Relaxed structures from a DFT study of an O vacancy holding one H in amorphous In-Zn oxide (In:Zn = 1:2)

They can include metastable forms and reference structures, such as a clean host or a free molecule. Learned potentials proposed many of the starting structures, and made any amorphous part.

A periodic cell (HIn24O83Zn48, charge +1), relaxed in r2SCAN:
156
Lattice="12.459 0 0 0 12.459 0 0 0 12.459" pbc="T T T"
Zn 3.506 6.763 0.124
In 12.317 6.798 0.148
In 5.361 3.559 0.216
Zn 1.732 4.041 0.162
O 8.112 12.107 0.158
Zn 1.604 10.806 0.336
Zn 12.011 1.949 0.382
Zn 8.332 2.189 0.399
O 10.188 3.082 0.622
Zn 2.923 1.575 0.714
Zn 4.781 9.44 0.725
O 8.246 6.917 0.803
Zn 8.166 9.049 0.822
O 7.34 3.867 0.965
In 9.221 5.002 1.015
Zn 11.492 9.424 1.092
In 10.004 12.199 1.086
O 5.251 11.276 1.19
O 12.382 11.105 1.272
O 1.355 2.529 1.375
O 11.225 5.578 1.372
O 2.9 9.823 1.437
Zn 6.722 0.152 1.49
In 6.172 6.739 1.477
O 9.645 10.079 1.517
O 6.413 8.799 1.721
O 0.268 8.046 1.883
O 11.462 1.003 2.011
O 3.928 7.017 2.015
O 8.703 1.308 2.167
Zn 2.212 8.224 2.328
O 4.94 3.74 2.388
O 3.564 1.035 2.5
In 3.72 11.423 2.68
In 10.323 2.669 2.755
Zn 6.913 4.098 2.933
Zn 3.694 5.213 2.857
O 1.723 5.001 3.036
Zn 12.162 5.252 2.989
O 9.043 4.491 3.124
In 0.093 11.979 3.136
O 6.816 6.071 3.336
O 6.427 0.466 3.445
In 1.488 2.85 3.393
Zn 9.293 10.049 3.408
Zn 6.311 9.2 3.578
Zn 11.653 8.17 3.674
In 4.92 2.065 3.832
O 11.94 3.48 3.824
Zn 8.696 6.479 3.813
O 10.054 11.825 3.804
O 2.045 11.384 3.998
O 9.615 8.17 4.088
O 4.744 10.342 4.131
In 8.417 0.628 4.235
O 12.054 10.032 4.158
O 2.135 8.159 4.303
O 0.661 1.106 4.441
O 12.125 6.497 4.527
O 7.662 10.238 4.533
Zn 1.801 6.205 4.63
O 3.031 2.703 4.81
O 3.881 5.602 4.768
O 9.666 2.224 4.879
O 6.626 3.361 4.885
Zn 3.883 8.667 4.856
Zn 5.708 6.138 4.974
Zn 1.343 9.863 5.023
Zn 8.597 3.839 5.077
O 5.726 8.078 5.072
Zn 2.472 0.547 5.171
In 6.052 11.566 5.341
Zn 11.021 11.162 5.367
O 4.632 0.686 5.472
O 8.923 5.688 5.637
In 11.686 2.066 5.697
Zn 8.683 9.017 5.762
Zn 3.37 4.241 6.03
O 7.73 0.193 6.198
In 10.961 5.966 6.182
O 1.804 5.566 6.571
O 11.479 0.068 6.658
O 11.378 3.958 6.665
O 10.077 10.048 6.657
Zn 6.14 3.93 6.803
O 6.087 5.895 6.906
O 3.54 8.561 6.876
O 1.091 9.685 6.948
O 2.606 12.321 7.065
O 0.86 2.209 7.193
In 5.65 8.418 7.154
O 5.387 10.645 7.176
Zn 0.819 4.129 7.322
In 1.689 7.591 7.304
O 7.8 8.258 7.288
In 4.32 1.212 7.434
O 11.94 7.41 7.405
Zn 3.157 10.463 7.434
O 4.377 3.353 7.497
Zn 0.737 0.229 7.587
Zn 7.732 1.562 7.606
In 8.015 6.173 7.617
Zn 11.697 9.388 7.568
O 7.877 3.598 7.918
In 9.745 11.691 7.954
Zn 9.996 3.587 8.052
O 9.909 5.589 8.181
O 9.431 1.179 8.44
O 6.096 1.009 8.608
Zn 6.306 11.5 8.645
H 2.496 1.639 8.929
Zn 11.189 6.71 9.131
Zn 8.022 9.002 9.143
O 11.248 10.655 9.143
O 5.808 8.479 9.227
O 8.117 10.954 9.152
O 1.562 7.688 9.347
O 3.359 1.497 9.359
O 9.804 8.092 9.532
O 3.099 10.579 9.452
O 0.786 0.571 9.567
In 0.531 2.745 9.551
O 10.897 3.054 9.656
In 3.829 3.64 9.755
O 3.604 5.687 9.822
O 7.324 6.173 9.779
Zn 1.707 9.38 10.009
In 7.798 4.128 10.113
Zn 1.684 5.998 10.246
Zn 4.693 9.724 10.238
Zn 2.498 12.273 10.208
Zn 9.898 1.462 10.319
In 5.347 6.741 10.341
Zn 6.36 1.511 10.521
O 5.8 3.501 10.465
Zn 11.053 9.311 10.501
O 12.139 5.926 10.603
O 5.718 11.36 10.603
Zn 12.066 11.838 10.575
O 8.187 2.211 10.901
Zn 7.636 11.016 11.148
Zn 11.092 4.269 11.216
In 8.891 7.187 11.203
O 0.557 10.216 11.227
O 9.326 5.117 11.3
O 7.838 9.052 11.346
O 0.275 3.227 11.582
O 4.35 8.328 11.629
O 10.916 0.474 11.663
O 3.397 3.181 11.947
Zn 4.735 12.241 12.048
O 10.862 8.248 12.076
O 2.765 12.348 12.124
O 5.292 5.769 12.31
O 1.802 5.98 12.302
O 5.799 1.414 12.453

A periodic cell (HIn24O83Zn48, charge +1), relaxed in HSE06:
156
Lattice="12.459 0 0 0 12.459 0 0 0 12.459" pbc="T T T"
Zn 3.519 6.754 0.127
In 5.36 3.566 0.219
Zn 1.739 4.041 0.186
In 12.308 6.803 0.163
O 8.091 12.089 0.152
Zn 1.642 10.811 0.31
Zn 12.005 1.924 0.393
Zn 8.31 2.221 0.406
O 10.169 3.091 0.631
Zn 2.944 1.567 0.704
Zn 4.784 9.415 0.746
O 8.249 6.916 0.805
Zn 8.178 9.042 0.829
O 7.324 3.889 0.975
In 9.21 5.009 1.029
Zn 11.504 9.444 1.098
In 9.961 12.21 1.075
O 5.246 11.258 1.195
O 12.441 11.095 1.268
O 1.374 2.502 1.376
O 11.219 5.571 1.357
O 2.907 9.816 1.445
Zn 6.705 0.142 1.491
In 6.181 6.735 1.481
O 9.651 10.101 1.52
O 6.422 8.784 1.737
O 0.252 8.039 1.897
O 11.422 0.972 1.997
O 3.937 7.005 2.012
O 8.681 1.308 2.157
Zn 2.198 8.227 2.336
O 4.933 3.728 2.38
O 3.607 0.997 2.466
In 10.307 2.653 2.741
In 3.72 11.405 2.693
Zn 6.897 4.104 2.942
Zn 3.693 5.208 2.87
O 1.713 4.993 3.035
Zn 12.146 5.257 2.99
O 9.046 4.495 3.116
In 0.11 11.961 3.107
O 6.815 6.076 3.338
O 6.428 0.47 3.448
In 1.472 2.854 3.377
Zn 9.281 10.068 3.413
Zn 6.304 9.2 3.596
Zn 11.633 8.176 3.7
In 4.912 2.041 3.809
O 11.926 3.47 3.791
Zn 8.698 6.479 3.836
O 10.014 11.838 3.824
O 2.054 11.387 4.01
O 9.6 8.189 4.087
O 4.743 10.341 4.142
In 8.402 0.647 4.239
O 12.039 10.058 4.16
O 2.133 8.151 4.308
O 0.64 1.093 4.352
O 12.102 6.489 4.535
O 7.646 10.241 4.547
Zn 1.789 6.192 4.636
O 3.044 2.696 4.74
O 3.876 5.59 4.775
O 9.675 2.227 4.853
O 6.639 3.358 4.876
Zn 3.877 8.664 4.876
Zn 5.699 6.138 4.984
Zn 1.331 9.861 5.013
Zn 8.604 3.843 5.058
O 5.719 8.073 5.092
Zn 2.431 0.589 5.185
In 6.042 11.581 5.341
Zn 11.011 11.211 5.37
O 4.637 0.704 5.479
In 11.706 2.078 5.638
O 8.965 5.681 5.644
Zn 8.684 9.044 5.773
Zn 3.349 4.207 6.006
O 7.699 0.219 6.179
In 10.994 5.92 6.207
O 1.779 5.548 6.575
O 11.483 0.11 6.66
O 11.389 3.921 6.696
O 10.09 10.07 6.661
Zn 6.154 3.915 6.8
O 0.997 2.199 6.902
O 6.124 5.865 6.895
O 3.542 8.555 6.888
O 1.094 9.637 6.935
O 2.618 12.321 7.075
In 5.655 8.45 7.154
O 5.406 10.645 7.171
In 1.696 7.566 7.305
O 7.801 8.25 7.289
In 4.306 1.216 7.43
Zn 0.854 4.053 7.367
O 11.939 7.381 7.416
Zn 3.14 10.458 7.436
O 4.377 3.35 7.489
Zn 11.702 9.366 7.547
Zn 0.75 0.345 7.575
Zn 7.735 1.538 7.625
In 8.026 6.175 7.606
O 7.882 3.572 7.94
In 9.783 11.68 7.984
Zn 10.003 3.57 8.071
O 9.895 5.573 8.189
O 9.422 1.142 8.473
O 6.071 1.007 8.612
Zn 6.319 11.504 8.642
H 2.473 1.707 8.944
Zn 11.179 6.688 9.139
Zn 8.04 8.992 9.138
O 11.263 10.642 9.147
O 8.129 10.939 9.143
O 5.787 8.456 9.216
O 3.342 1.554 9.346
O 1.578 7.685 9.337
O 3.095 10.587 9.448
O 0.782 0.644 9.557
In 0.524 2.828 9.64
O 9.806 8.076 9.556
O 10.886 3.057 9.694
In 3.872 3.646 9.75
O 3.609 5.668 9.84
O 7.316 6.171 9.775
Zn 1.701 9.386 9.983
In 7.8 4.138 10.105
Zn 4.686 9.712 10.228
Zn 2.496 12.299 10.173
Zn 9.886 1.468 10.342
Zn 1.683 6.022 10.274
In 5.349 6.739 10.344
Zn 6.364 1.526 10.523
O 5.814 3.515 10.473
Zn 11.053 9.307 10.509
O 12.129 5.931 10.629
O 5.716 11.341 10.594
Zn 12.086 11.857 10.552
O 8.179 2.233 10.909
Zn 7.624 10.992 11.14
In 8.88 7.18 11.21
O 0.576 10.239 11.207
Zn 11.063 4.278 11.263
O 9.296 5.124 11.316
O 7.849 9.037 11.353
O 0.253 3.248 11.642
O 4.358 8.32 11.627
O 10.912 0.454 11.663
O 3.405 3.204 11.935
O 10.878 8.26 12.089
Zn 4.753 12.221 12.051
O 2.784 12.356 12.086
O 5.311 5.778 12.312
O 1.796 5.991 12.318
O 5.786 1.422 12.446

A periodic cell (HIn24O83Zn48, charge +1), relaxed in r2SCAN:
156
Lattice="12.459 0 0 0 12.459 0 0 0 12.459" pbc="T T T"
O 5.84 1.384 0.011
Zn 1.78 4.033 0.091
In 12.338 6.796 0.126
Zn 3.517 6.751 0.21
O 8.165 12.11 0.166
Zn 12.073 1.98 0.33
In 5.424 3.535 0.272
Zn 1.589 10.825 0.333
Zn 8.396 2.159 0.392
O 10.288 3.053 0.567
Zn 2.928 1.585 0.718
Zn 4.794 9.4 0.74
O 8.258 6.869 0.787
Zn 8.181 9.014 0.814
O 7.416 3.849 0.957
In 9.301 4.968 0.967
Zn 11.498 9.402 1.078
In 10.056 12.189 1.105
O 5.289 11.227 1.187
O 11.286 5.545 1.332
O 12.368 11.096 1.289
O 1.352 2.579 1.358
O 2.892 9.813 1.435
Zn 6.749 0.117 1.487
In 6.202 6.712 1.506
O 9.653 10.055 1.507
O 6.437 8.773 1.742
O 0.268 8.037 1.883
O 11.516 1.009 1.991
O 3.959 7.031 2.077
O 8.744 1.326 2.171
O 3.706 0.982 2.394
O 5.01 3.741 2.42
Zn 2.198 8.224 2.368
In 10.367 2.662 2.74
In 3.733 11.398 2.661
Zn 6.983 4.094 2.949
Zn 3.715 5.194 2.883
O 1.751 5.082 3.034
Zn 12.189 5.311 2.991
O 9.077 4.502 3.105
In 0.092 12.002 3.15
In 1.454 2.928 3.413
O 6.824 6.063 3.372
Zn 9.251 10.037 3.391
O 6.485 0.421 3.465
Zn 6.268 9.204 3.594
Zn 11.647 8.191 3.681
In 5.017 1.989 3.827
O 11.927 3.531 3.757
Zn 8.716 6.463 3.807
O 10.044 11.81 3.766
O 2.046 11.418 3.988
O 9.596 8.174 4.088
O 12.053 10.049 4.153
O 4.745 10.394 4.174
In 8.45 0.638 4.255
O 2.103 8.201 4.348
O 0.633 1.141 4.484
O 12.098 6.527 4.538
O 7.634 10.224 4.536
O 3.125 2.473 4.645
Zn 1.824 6.21 4.742
O 3.866 5.496 4.815
O 9.714 2.199 4.879
O 6.706 3.338 4.892
Zn 3.839 8.759 4.889
Zn 5.662 6.13 4.969
Zn 2.5 0.567 5.13
Zn 8.68 3.834 5.092
O 5.647 8.07 5.08
Zn 1.319 9.913 5.055
H 1.55 3.947 5.379
Zn 10.971 11.133 5.35
In 6.094 11.583 5.413
O 8.913 5.7 5.647
O 4.803 0.758 5.658
In 11.697 1.995 5.801
Zn 8.61 8.975 5.752
Zn 3.251 4.048 5.92
In 10.943 6.004 6.193
O 7.835 0.157 6.268
O 11.277 3.945 6.56
O 9.947 10.09 6.622
O 11.468 0.02 6.673
Zn 6.091 3.949 6.743
O 1.678 5.903 6.729
Zn 0.804 4.203 6.854
O 6.068 5.929 6.918
O 3.469 8.707 6.892
O 0.852 9.933 6.992
O 2.592 12.295 6.997
In 5.608 8.311 7.173
O 5.474 10.587 7.216
O 7.774 8.223 7.311
O 0.818 2.366 7.398
O 11.826 7.495 7.441
In 1.573 7.842 7.376
In 4.086 1.318 7.548
O 4.335 3.422 7.46
Zn 3.441 10.591 7.459
Zn 7.617 1.598 7.625
In 8.012 6.131 7.634
Zn 11.45 9.382 7.643
Zn 0.709 11.975 7.553
O 7.83 3.624 7.916
In 9.597 11.757 7.875
Zn 10.018 3.518 8.035
O 9.91 5.526 8.203
O 9.37 1.252 8.419
O 5.972 1.045 8.66
Zn 6.255 11.547 8.701
Zn 11.17 6.673 9.147
Zn 8.028 9.018 9.13
O 5.732 8.407 9.239
O 11.065 10.643 9.169
O 8.069 10.971 9.162
O 0.759 0.141 9.442
O 2.992 1.792 9.365
In 0.59 2.226 9.423
O 1.565 7.866 9.421
O 9.775 8.048 9.521
O 3.195 10.695 9.462
O 11.02 2.958 9.58
In 3.937 3.583 9.816
O 3.579 5.604 9.85
O 7.325 6.147 9.817
Zn 2.604 0.008 10.148
In 7.868 4.112 10.113
Zn 1.775 9.579 10.05
Zn 9.923 1.444 10.295
Zn 1.764 6.18 10.27
Zn 4.717 9.703 10.277
In 5.335 6.691 10.384
O 5.881 3.515 10.523
O 12.238 5.902 10.543
Zn 11.009 9.262 10.513
Zn 6.389 1.503 10.556
Zn 11.984 11.716 10.627
O 5.73 11.339 10.655
O 8.229 2.189 10.901
Zn 11.252 4.21 11.06
O 9.447 5.086 11.248
In 8.869 7.146 11.193
Zn 7.654 11.008 11.172
O 0.505 3.095 11.334
O 7.841 9.038 11.337
O 0.48 10.115 11.291
O 4.339 8.295 11.649
O 10.956 0.493 11.656
O 3.474 3.183 11.998
O 10.835 8.188 12.08
Zn 4.724 12.233 12.084
O 2.748 12.357 12.095
O 5.291 5.754 12.35
O 1.824 5.98 12.306

A periodic cell (HIn24O83Zn48, charge +1), relaxed in HSE06:
156
Lattice="12.459 0 0 0 12.459 0 0 0 12.459" pbc="T T T"
O 5.833 1.388 0.008
Zn 1.769 4.021 0.076
In 12.332 6.796 0.138
Zn 3.526 6.732 0.199
O 8.156 12.1 0.169
Zn 12.053 1.976 0.333
In 5.426 3.534 0.273
Zn 1.615 10.832 0.331
Zn 8.381 2.179 0.402
O 10.276 3.046 0.588
Zn 2.928 1.581 0.719
O 8.268 6.853 0.787
Zn 8.204 8.993 0.825
Zn 4.8 9.373 0.758
O 7.407 3.864 0.958
In 9.308 4.959 0.969
Zn 11.517 9.425 1.074
In 10.026 12.2 1.111
O 5.294 11.206 1.194
O 11.291 5.532 1.318
O 12.413 11.101 1.3
O 1.342 2.565 1.352
O 2.906 9.809 1.442
Zn 6.74 0.11 1.491
In 6.212 6.705 1.499
O 9.662 10.072 1.512
O 6.451 8.751 1.754
O 0.26 8.037 1.883
O 11.491 0.988 1.996
O 3.961 7.019 2.061
O 8.732 1.326 2.175
O 3.724 0.956 2.377
O 5.008 3.726 2.412
Zn 2.19 8.228 2.37
In 10.359 2.647 2.743
In 3.739 11.386 2.662
Zn 3.715 5.192 2.885
Zn 6.975 4.097 2.951
O 1.748 5.066 3.04
Zn 12.183 5.305 2.991
O 9.082 4.504 3.096
In 0.101 12.006 3.144
In 1.438 2.925 3.4
O 6.82 6.066 3.362
Zn 9.243 10.053 3.397
O 6.482 0.436 3.467
Zn 6.263 9.205 3.603
O 11.921 3.518 3.737
Zn 11.635 8.206 3.688
In 5.003 1.978 3.803
Zn 8.712 6.466 3.81
O 10.007 11.825 3.785
O 2.048 11.429 3.976
O 9.584 8.19 4.088
O 12.037 10.079 4.159
O 4.742 10.397 4.176
In 8.434 0.66 4.263
O 2.104 8.209 4.348
O 0.622 1.141 4.48
O 12.075 6.53 4.527
O 7.619 10.229 4.544
O 3.116 2.472 4.6
Zn 1.827 6.205 4.737
O 3.873 5.493 4.811
O 9.721 2.201 4.876
O 6.717 3.338 4.885
Zn 3.84 8.76 4.901
Zn 5.665 6.136 4.975
Zn 1.308 9.922 5.038
Zn 2.509 0.571 5.121
Zn 8.688 3.844 5.071
O 5.645 8.071 5.096
H 1.559 3.932 5.383
Zn 10.95 11.175 5.355
In 6.082 11.597 5.408
O 4.776 0.759 5.641
O 8.93 5.708 5.646
In 11.702 2.003 5.798
Zn 8.607 9.002 5.762
Zn 3.274 4.027 5.894
O 7.798 0.177 6.242
In 10.949 6.012 6.186
O 11.275 3.955 6.546
O 9.955 10.106 6.633
O 11.479 0.039 6.683
Zn 6.114 3.942 6.744
O 1.664 5.923 6.716
Zn 0.802 4.216 6.848
O 6.098 5.912 6.91
O 3.473 8.715 6.895
O 0.871 9.932 6.984
O 2.604 12.313 7.001
In 5.612 8.34 7.172
O 5.476 10.598 7.212
O 7.771 8.224 7.314
O 0.796 2.389 7.42
O 4.351 3.409 7.441
O 11.828 7.498 7.428
In 1.583 7.847 7.365
In 4.107 1.322 7.545
Zn 3.441 10.598 7.47
Zn 0.722 12.004 7.549
Zn 7.641 1.573 7.64
In 8.016 6.143 7.625
Zn 11.478 9.39 7.617
O 7.861 3.606 7.938
In 9.63 11.716 7.931
Zn 10.019 3.559 8.03
O 9.908 5.553 8.184
O 9.361 1.181 8.457
O 5.975 1.036 8.66
Zn 6.272 11.544 8.705
Zn 11.173 6.686 9.133
Zn 8.03 8.996 9.143
O 5.712 8.385 9.226
O 11.087 10.623 9.181
O 8.073 10.942 9.171
O 0.757 0.158 9.449
O 3.017 1.797 9.355
In 0.556 2.225 9.424
O 1.572 7.866 9.399
O 9.772 8.035 9.548
O 3.186 10.691 9.467
O 10.997 2.96 9.571
In 3.936 3.576 9.828
O 7.319 6.143 9.816
O 3.585 5.589 9.863
Zn 1.759 9.577 10.039
Zn 2.607 0.019 10.139
In 7.853 4.116 10.114
Zn 9.905 1.454 10.315
Zn 1.767 6.198 10.275
Zn 4.71 9.688 10.271
In 5.333 6.683 10.379
O 5.873 3.519 10.524
O 12.231 5.922 10.546
Zn 11.008 9.248 10.525
Zn 6.389 1.513 10.556
Zn 11.996 11.716 10.636
O 5.726 11.32 10.653
O 8.218 2.211 10.91
Zn 11.251 4.232 11.032
In 8.866 7.129 11.201
Zn 7.637 10.981 11.184
O 0.488 3.095 11.318
O 9.432 5.079 11.251
O 0.489 10.119 11.299
O 7.849 9.014 11.352
O 4.35 8.283 11.647
O 10.947 0.483 11.664
O 3.479 3.191 12.005
O 10.845 8.188 12.097
Zn 4.74 12.216 12.095
O 2.767 12.361 12.084
O 5.31 5.754 12.346
O 1.813 5.983 12.304
